Relaxed structures: amorphous Zr70Si20Ti10 oxide

A learned potential made each cell by melting and quenching, and DFT then relaxed it at 0 K.

A cell of the glass, with its volume free (O66Si7Ti3Zr23), relaxed in r2SCAN+rVV10:
99
Lattice="10.8501 0 0 0 10.8501 0 0 0 10.8501" pbc="T T T"
Si 10.398 4.23 0.118
O 10.545 5.842 0.126
O 1.071 3.597 0.33
O 9.494 10.299 0.285
O 7.412 1.741 0.471
O 8.257 7.522 0.629
O 0.711 1.2 0.874
O 2.467 7.365 0.933
Zr 4.84 5.454 1.047
O 5.203 7.547 1.227
Zr 3.814 9.054 1.295
Zr 7.345 3.446 1.398
O 9.604 3.709 1.426
Ti 0.815 6.798 1.382
O 7.058 9.903 1.554
Zr 10.824 10.152 1.651
O 5.313 3.44 1.793
O 2.016 10.047 1.86
Zr 7.094 7.758 2.155
O 4.714 10.778 2.187
O 6.606 5.743 2.365
Zr 0.454 2.818 2.534
O 1 5.147 2.527
O 10.84 7.875 2.518
O 3.607 5.142 2.634
O 10.117 1.131 2.816
O 2.356 2.156 2.808
Si 6.25 10.622 2.791
O 6.818 1.181 3.303
O 7.864 3.7 3.303
O 3.689 8.841 3.339
Zr 4.185 3.075 3.481
Si 2.28 5.416 3.529
O 9.855 9.753 3.603
Zr 2.957 0.037 3.686
O 8.244 7.183 3.802
O 6.434 9.376 3.87
O 2.107 6.879 4.093
Si 10.168 0.375 4.259
O 4.217 1.341 4.438
O 0.078 3.097 4.43
Zr 6.939 5.369 4.428
Zr 10.096 7.833 4.513
O 0.891 0.263 4.692
O 5.636 3.851 4.659
O 2.573 4.27 4.669
O 5.434 6.957 4.676
Zr 7.596 2.349 4.796
Zr 3.627 7.881 5.123
O 9.028 0.874 5.297
O 3.021 9.854 5.483
O 8.182 4.177 5.671
Zr 6.721 8.338 5.687
O 10.599 6.187 5.765
O 0.671 8.61 5.878
O 8.814 8.81 5.865
Zr 1.195 3.51 6.045
O 7.542 6.511 6.229
O 6.673 2.003 6.481
O 1.932 1.774 6.575
O 2.704 6.626 6.649
Zr 1.522 10.488 6.732
O 4.898 8.442 6.794
O 6.718 10.089 6.91
Zr 9.097 5.426 6.999
O 10.264 3.596 7.101
Ti 1.013 7.274 7.17
Zr 8.701 10.262 7.278
O 10.526 0.348 7.36
O 4.593 3.509 7.615
Si 5.973 2.623 7.764
O 2.197 4.004 7.86
O 3.137 0.045 7.974
O 10.432 6.695 8.202
O 1.294 8.94 8.205
Zr 5.026 10.028 8.185
Zr 3.163 2.087 8.327
Zr 3.617 5.417 8.321
Zr 9.976 2.11 8.418
O 5.268 1.343 8.514
O 7.047 3.642 8.473
O 5.59 5.914 8.487
O 8.349 0.961 8.726
O 8.198 5.933 8.92
O 8.71 9.062 8.861
O 2.09 6.684 9.023
O 0.978 1.806 9.173
Si 6.803 5.123 9.171
O 9.662 3.611 9.708
Ti 1.942 8.247 9.818
O 6.109 9.807 9.764
Zr 9.39 7.506 9.863
O 3.473 9.178 10.067
O 3.811 5.069 10.283
O 3.115 2.029 10.37
Zr 7.68 10.81 10.52
Si 1.548 2.076 10.682
O 6.645 4.852 10.772
O 0.314 8.301 10.826

A cell of the glass, with its volume free (O66Si6Ti4Zr23), relaxed in r2SCAN+rVV10:
99
Lattice="10.7457 0 0 0 10.7457 0 0 0 10.7457" pbc="T T T"
Zr 2.807 7.613 0.209
O 4.244 0.747 0.337
O 4.802 3.494 0.285
Ti 8.278 2.757 0.74
O 1.382 1.895 0.831
O 4.758 6.171 0.8
Zr 0.681 3.727 1.002
Zr 0.023 0.501 1.103
O 6.823 7.741 1.323
O 4.361 8.604 1.403
Zr 5.273 2.054 1.557
Si 5.311 7.352 1.796
Zr 3.327 10.368 1.788
O 8.797 0.535 1.859
Zr 8.883 6.565 1.896
O 9.773 3.016 2.021
O 10.628 5.603 2.03
O 2.341 6.959 1.996
Zr 7.586 9.723 2.01
O 1.284 9.844 1.985
O 9.085 8.487 2.247
O 7.192 2.529 2.4
O 1.981 4.036 2.537
O 7.465 5.301 2.565
O 5.537 10.699 2.564
O 3.52 1.603 2.653
O 5.018 3.749 3.014
O 0.133 0.86 3.348
Zr 1.386 5.952 3.421
O 5.249 7.2 3.379
Zr 8.952 1.693 3.61
Ti 6.729 4.175 3.695
Zr 3.224 3.18 3.838
O 2.903 9.942 3.865
Ti 0.878 9.981 3.86
O 7.464 0.005 4.074
Si 5.843 0.266 4.153
O 0.767 7.79 4.236
O 3.162 5.253 4.502
O 9.771 9.488 4.515
O 8.121 3.331 4.638
O 5.49 1.751 4.725
O 9.062 6.769 4.77
O 0.459 4.811 4.901
O 6.264 5.378 5.121
Zr 4.466 6.602 5.106
Si 10.114 7.955 5.065
O 5.141 10.11 5.304
O 9.217 1.211 5.543
O 2.039 2.712 5.498
O 1.34 10.404 5.627
O 3.167 7.973 5.747
Ti 3.198 9.784 5.753
O 7.465 8.479 6.014
Si 1.046 3.918 6.084
Zr 7.546 6.531 6.318
Zr 8.671 10.013 6.345
O 10.198 8.427 6.637
Zr 8.496 2.807 6.666
O 3.346 0.722 6.782
Zr 5.401 1.101 6.809
O 10.702 2.966 6.89
O 6.298 2.948 7.033
O 5.334 7.008 6.965
Zr 1.129 1.108 7.145
O 8.63 4.797 7.052
O 1.894 4.771 7.173
O 7.264 0.424 7.383
O 10.005 0.31 7.803
O 4.277 9.435 7.781
O 1.619 9.886 8.144
O 10.5 6.522 8.245
Si 4.574 7.859 8.155
O 7.652 6.631 8.37
O 8.58 9.16 8.544
O 8.222 2.571 8.631
O 4.945 1.553 8.729
O 3.227 7.1 8.73
Zr 0.046 8.819 8.704
O 1.977 1.625 8.828
Zr 1.513 5.76 8.823
Zr 9.092 5.272 9.034
Zr 6.199 3.12 9.119
O 5.186 4.923 9.121
Zr 3.311 0.199 9.161
Zr 8.551 0.461 9.341
O 5.487 7.984 9.5
Zr 7.428 8.04 9.84
O 0.15 4.531 9.911
O 1.042 7.555 10.054
O 10.248 10.066 10.286
O 9.589 1.808 10.543
O 7.859 4.233 10.53
Si 4.355 4.954 10.506
O 2.727 5.137 10.481
O 8.858 6.732 10.63
O 2.675 9.629 10.625
O 6.855 1.776 10.706
O 7.486 9.945 10.738

A cell of the glass, with its volume free (O68Si7Ti3Zr24), relaxed in r2SCAN+rVV10:
102
Lattice="10.9442 0 0 0 10.9442 0 0 0 10.9442" pbc="T T T"
Si 4.762 8.226 0.175
O 10.19 9.677 0.306
O 6.402 8.295 0.357
O 7.173 5.57 0.532
Zr 8.111 9.393 0.617
O 4.091 1.45 0.758
O 1.11 2.527 0.795
Zr 0.222 0.668 0.877
O 4.587 9.886 0.909
O 9.165 1.386 1.003
O 10.409 5.902 1.142
O 1.429 7.899 1.089
Zr 6.025 3.945 1.152
O 4.024 7.158 1.178
O 4.092 4.033 1.762
Zr 0.506 4.185 1.826
Si 2.583 7.211 1.946
Zr 8.593 6.199 1.996
O 1.631 0.177 2.093
O 7.502 10.687 2.148
Zr 5.341 0.438 2.206
O 6.52 2.191 2.197
O 2.091 5.73 2.436
O 9.764 3.46 2.509
O 8.368 8.207 2.479
O 7.065 4.861 2.812
Zr 8.503 1.821 2.928
O 3.022 8.217 3.143
O 5.606 9.432 3.23
O 1.791 3.241 3.284
O 10.185 0.715 3.468
O 4.109 0.98 3.635
Zr 2.159 1.179 3.682
Zr 3.306 4.516 3.803
O 9.416 5.903 3.834
Si 4.486 8.378 3.786
Zr 7.678 9.545 3.917
O 5.274 6.932 4.005
Si 6.702 4.314 4.295
O 5.156 3.995 4.388
O 7.525 0.618 4.501
O 7.73 3.108 4.618
O 1.627 10.293 4.634
O 2.907 6.083 4.983
O 4.188 8.963 5.226
Zr 10.679 0.035 5.323
O 9.175 9.555 5.315
O 7.091 5.554 5.352
Si 6.062 6.866 5.449
O 6.977 8.215 5.44
O 1.245 1.63 5.533
Zr 9.394 5.554 5.746
O 2.777 3.789 5.878
Zr 2.675 9.599 6.22
Zr 7.515 1.761 6.278
O 0.385 6 6.302
Ti 2.234 5.489 6.524
O 9.444 1.028 6.646
O 9.29 3.766 6.63
O 3.718 0.629 6.761
O 5.225 6.719 6.776
O 9.13 7.223 6.853
O 0.621 9.734 6.917
O 6.538 10.818 6.943
O 5.961 2.785 7.024
O 2.24 7.745 7.049
Zr 2.418 2.273 7.197
Zr 7.969 8.998 7.211
Zr 0.129 7.707 7.551
O 4.316 9.39 7.627
Si 5.017 10.86 7.581
O 0.835 1.265 7.941
Zr 10.152 2.591 8.031
O 1.041 3.94 7.981
O 3.127 5.62 8.112
Zr 4.098 7.371 8.288
O 8.031 2.225 8.447
O 9.543 9.248 8.374
O 6.967 8.121 8.588
O 7.221 5.35 8.742
Zr 6.399 3.578 8.819
Zr 0.168 10.493 8.868
O 5.069 0.487 9.075
O 0.078 6.253 9.135
O 3.017 2.166 9.219
O 0.884 8.578 9.28
Si 0.538 4.696 9.39
O 9.995 1.055 9.644
O 10.176 3.792 9.712
Ti 7.049 6.749 9.919
O 5.143 6.818 9.951
O 3.724 8.798 9.953
O 4.918 3.959 10.211
O 1.548 0.017 10.329
Ti 8.259 1.455 10.291
O 7.486 10.82 10.284
Zr 3.595 10.94 10.358
O 1.633 4.711 10.607
O 7.104 2.861 10.672
O 8.748 7.488 10.815
Zr 10.861 7.668 10.832
Zr 3.137 3.241 10.888

A cell of the glass, with its volume free (O66Si7Ti3Zr23), relaxed in r2SCAN+rVV10:
99
Lattice="10.8078 0 0 0 10.8078 0 0 0 10.8078" pbc="T T T"
O 3.924 0.411 0.078
Si 7.42 7.759 0.235
O 0.463 6.743 0.32
O 4.052 8.463 0.406
Zr 0.377 10.43 0.412
O 9.17 10.523 0.364
O 5.911 3.709 0.542
Zr 7.352 0.475 0.673
O 6.154 6.746 0.739
O 8.615 6.739 0.676
O 3.609 5.361 0.836
Zr 0.402 3.263 1.028
O 9.455 4.224 1.007
Zr 7.435 4.925 0.994
O 6.98 9.076 1.154
O 2.99 2.95 1.3
Si 0.564 7.25 1.84
O 0.529 8.896 1.775
O 1.865 0.136 2.005
Zr 3.634 1.161 2.019
O 5.784 1.214 2.049
Zr 5.319 8.186 2.242
O 8.174 1.145 2.475
O 1.039 4.586 2.46
O 2.032 7.137 2.61
O 0.082 2.194 2.718
O 4.116 9.84 2.743
Zr 3.109 5.089 2.783
O 7.304 4.919 2.927
O 10.223 6.93 2.942
Si 6.84 1.398 3.331
O 4.758 4.058 3.323
O 4.506 6.65 3.281
Zr 2.074 9.279 3.292
Si 6.234 4.246 3.909
O 3.993 1.45 3.997
Ti 0.471 3.382 3.973
O 6.266 8.468 3.967
O 6.846 2.752 4.255
O 6.559 0.224 4.426
O 2.289 3.703 4.407
Si 10.315 7.549 4.45
O 0.402 8.953 4.495
O 3.485 8.585 4.854
Zr 4.547 10.367 4.915
O 2.229 10.75 4.875
O 8.859 7.983 4.958
O 9.838 3.817 5.065
O 6.211 5.28 5.182
Zr 4.937 7.249 5.297
O 9.314 0.122 5.37
O 0.611 1.913 5.433
O 0.269 6.46 5.363
Zr 7.715 9.515 5.385
Zr 2.774 2.047 5.558
Zr 0.54 10.559 6.026
Zr 9.252 2.079 6.188
O 3.658 6.051 6.226
O 5.698 9.285 6.266
O 4.303 0.707 6.503
Zr 10.414 5.178 6.716
Si 6.909 5.548 6.68
O 8.489 5.512 6.672
O 6.404 7.075 6.849
O 3.886 3.08 6.901
O 1.124 9.048 7.154
O 1.395 4.206 7.333
O 7.688 1.741 7.373
O 8.06 9.585 7.382
O 1.995 1.199 7.504
O 6.267 4.411 7.586
O 10.272 0.85 7.692
O 9.835 3.35 7.749
Zr 3.306 4.803 7.663
Zr 6.193 8.905 8.291
Zr 3.929 1.292 8.385
O 10.537 6.485 8.384
Zr 0.773 2.52 8.602
Zr 7.148 3.07 8.837
Zr 0.969 8.096 8.804
O 4.253 9.923 8.791
Zr 8.806 10.718 8.915
O 2.566 6.783 9.079
O 5.146 7.424 9.074
O 5.335 2.358 9.354
O 2.84 2.857 9.363
O 4.426 4.969 9.382
O 7.683 8.061 9.506
O 10.419 9.465 9.453
O 6.8 10.479 9.548
O 8.039 4.732 9.713
O 0.495 4.151 9.962
O 8.174 1.739 10.087
Zr 9.867 5.579 10.109
O 1.99 9.543 10.115
Ti 4.022 6.666 10.168
Si 3.606 9.745 10.292
O 0.521 1.552 10.498
Ti 4.175 3.655 10.67

A cell of the glass, with its volume free (O66Si6Ti4Zr23), relaxed in r2SCAN+rVV10:
99
Lattice="10.7006 0 0 0 10.7006 0 0 0 10.7006" pbc="T T T"
O 1.784 9.526 0.131
O 2.682 3.182 0.152
O 3.692 0.809 0.419
Zr 7.579 10.015 0.451
O 0.909 6.176 0.732
O 1.004 1.301 0.833
O 5.541 3.124 0.845
O 3.959 7.559 0.851
Ti 5.37 1.439 1.174
Zr 10.249 4.502 1.219
O 9.255 0.128 1.329
Zr 3.652 9.44 1.36
O 5.623 9.977 1.388
Zr 7.01 4.366 1.541
O 8.816 3.104 1.667
Zr 2.715 5.829 1.724
Zr 0.468 10.215 1.742
O 5.991 6.013 1.872
O 8.843 5.738 2.025
O 7.741 8.708 2.117
O 1.133 4.175 2.301
O 2.369 10.336 2.592
O 7.024 0.982 2.663
O 4.714 1.543 3.002
Zr 9.077 1.571 3.016
O 3.381 4.456 3.088
O 2.381 7.186 3.061
O 10.377 8.553 3.073
Zr 8.765 7.347 3.245
O 6.385 3.518 3.346
O 10.685 0.388 3.495
O 4.363 9.101 3.522
Zr 6.394 9.468 3.471
Si 6.298 1.833 4.048
Zr 1.602 3.485 4.163
Zr 3.594 0.337 4.34
O 10.302 2.863 4.264
Zr 4.876 4.504 4.42
O 6.985 7.731 4.464
O 8.398 9.995 4.638
O 2.211 1.687 4.701
O 7.923 2.037 4.656
O 4.645 6.49 4.687
O 5.826 0.234 4.81
Zr 2.962 7.745 4.881
O 9.345 6.468 4.976
Zr 0.056 9.609 5.009
O 2.143 9.703 5.112
O 1.037 5.196 5.174
O 5.397 2.547 5.295
O 0.842 7.719 5.482
O 3.285 3.939 5.658
Si 0.019 6.343 5.763
O 0.007 0.608 6.175
Zr 9.496 2.443 6.185
Zr 6.099 6.999 6.216
O 5.837 4.929 6.329
Si 8.131 10.038 6.251
O 4.484 8.519 6.364
O 3.715 0.565 6.523
O 8.875 4.213 6.708
O 2.885 6.615 6.739
O 0.915 2.981 6.8
O 9.365 9.059 6.758
O 8.166 0.838 6.874
O 6.846 9.258 6.957
Zr 1.766 1.015 7.084
Zr 2.046 4.689 7.05
Zr 5.376 3.098 7.232
Ti 5.074 10.259 7.312
O 0.193 5.998 7.365
O 7.602 6.655 7.492
O 5.859 1.103 7.917
Ti 3.667 7.781 8.027
O 1.516 9.882 7.988
O 3.794 3.713 8.343
O 6.836 3.291 8.507
O 5.022 6.798 8.527
Zr 8.452 8.22 8.546
O 9.12 2.401 8.596
Zr 8.428 4.623 8.601
O 4.326 9.477 8.719
Ti 7.691 1.362 8.767
O 2.092 1.491 9.02
O 1.908 4.977 9.095
O 2.11 7.649 9.136
O 8.307 10.273 9.232
Si 1.292 9.076 9.332
O 9.076 6.522 9.412
Zr 0.367 6.362 9.488
O 10.473 8.499 9.504
Si 3.2 4.239 9.766
O 10.116 4.443 9.936
O 7.022 8.215 10.137
O 7.028 5.155 10.313
O 6.806 1.105 10.56
Si 2.289 1.609 10.615
Zr 5.708 6.676 10.635
O 3.998 5.293 10.659

A cell of the glass, with its volume free (O68Si7Ti3Zr24), relaxed in r2SCAN+rVV10:
102
Lattice="10.782 0 0 0 10.782 0 0 0 10.782" pbc="T T T"
O 10.236 2.427 0.073
O 8.763 4.347 0.08
O 8.657 6.955 0.102
O 5.118 0.91 0.247
O 3.079 4.857 0.178
Si 0.244 9.717 0.32
O 9.688 10.639 0.274
O 4.477 7.528 0.522
O 2.692 2.404 0.609
O 0.461 4.749 0.865
Si 8.176 5.613 0.868
O 1.871 7.293 0.86
O 1.495 10.494 1.014
O 6.594 5.562 1.247
O 10.409 8.651 1.374
Zr 6.242 1.537 1.792
Zr 0.284 6.717 1.837
O 4.004 9.775 1.795
Zr 9.656 3.245 1.874
Zr 2.405 3.949 1.982
O 9.094 5.647 2.248
O 7.174 10.622 2.207
O 0.817 2.671 2.257
Si 2.514 10.242 2.25
O 7.353 3.174 2.375
O 4.641 2.862 2.506
O 4.216 5.522 2.579
Zr 9.239 10.071 2.574
O 9.496 1.393 2.733
Zr 3.829 7.572 2.692
O 8.028 8.45 2.944
O 2.134 8.835 3.012
Zr 5.905 4.462 3.11
O 1.507 5.662 3.122
O 2.506 0.725 3.298
O 5.472 8.115 3.495
O 10.475 7.608 3.621
O 0.152 10.297 3.681
O 5.414 0.644 3.834
Zr 0.448 1.49 3.909
O 2.351 3.321 4.051
O 10.243 3.596 4.094
Zr 8.565 6.89 4.053
Zr 6.595 9.681 4.098
Zr 3.947 1.904 4.313
O 7.437 5.103 4.362
O 8.454 10.399 4.612
Zr 1.171 8.443 4.841
O 5.059 3.634 4.905
O 3.187 7.562 4.87
Zr 1.213 4.787 4.978
O 9.903 5.834 5.22
Zr 8.803 3.985 5.547
O 7.478 7.785 5.507
O 7.813 2.312 5.575
O 10.471 1.591 5.939
O 1.542 10.016 5.917
O 1.305 6.516 6.09
O 2.987 1.991 6.154
O 6.475 10.322 6.249
Zr 8.381 0.633 6.397
Si 4.696 4.193 6.41
O 3.109 4.735 6.372
O 5.308 5.728 6.504
O 10.39 8.38 6.509
O 0.155 4.096 6.623
Zr 3.347 6.843 6.775
O 3.917 10.544 6.96
O 8.321 5.375 7.087
Zr 6.86 6.848 7.138
Zr 10.155 6.469 7.227
O 5.195 8.26 7.282
Si 5.346 9.884 7.357
Si 3.078 1.051 7.464
Ti 0.407 2.475 7.483
O 5.374 3.243 7.486
Zr 0.629 9.707 7.661
O 2.075 8.067 7.849
O 9.691 0.046 8.037
O 1.527 0.862 7.974
O 7.563 1.496 8.145
O 8.46 7.768 8.32
O 9.781 2.856 8.483
O 3.753 1.742 8.771
O 5.735 10.535 8.785
O 3.787 6.343 8.892
O 1.443 3.425 9.013
O 10.683 5.733 9.015
Zr 5.866 1.934 9.145
O 6.535 6.531 9.333
Zr 8.998 1.268 9.697
O 0.701 9.057 9.71
O 3.508 9.477 9.715
Si 7.704 7.65 9.766
Zr 2.615 7.776 9.835
Ti 10.688 4.146 9.937
Ti 3.123 3.217 9.964
O 5.098 3.642 10.117
O 7.01 8.922 10.414
Zr 4.969 5.686 10.507
O 7.379 1.815 10.724
Zr 5.137 9.683 10.751
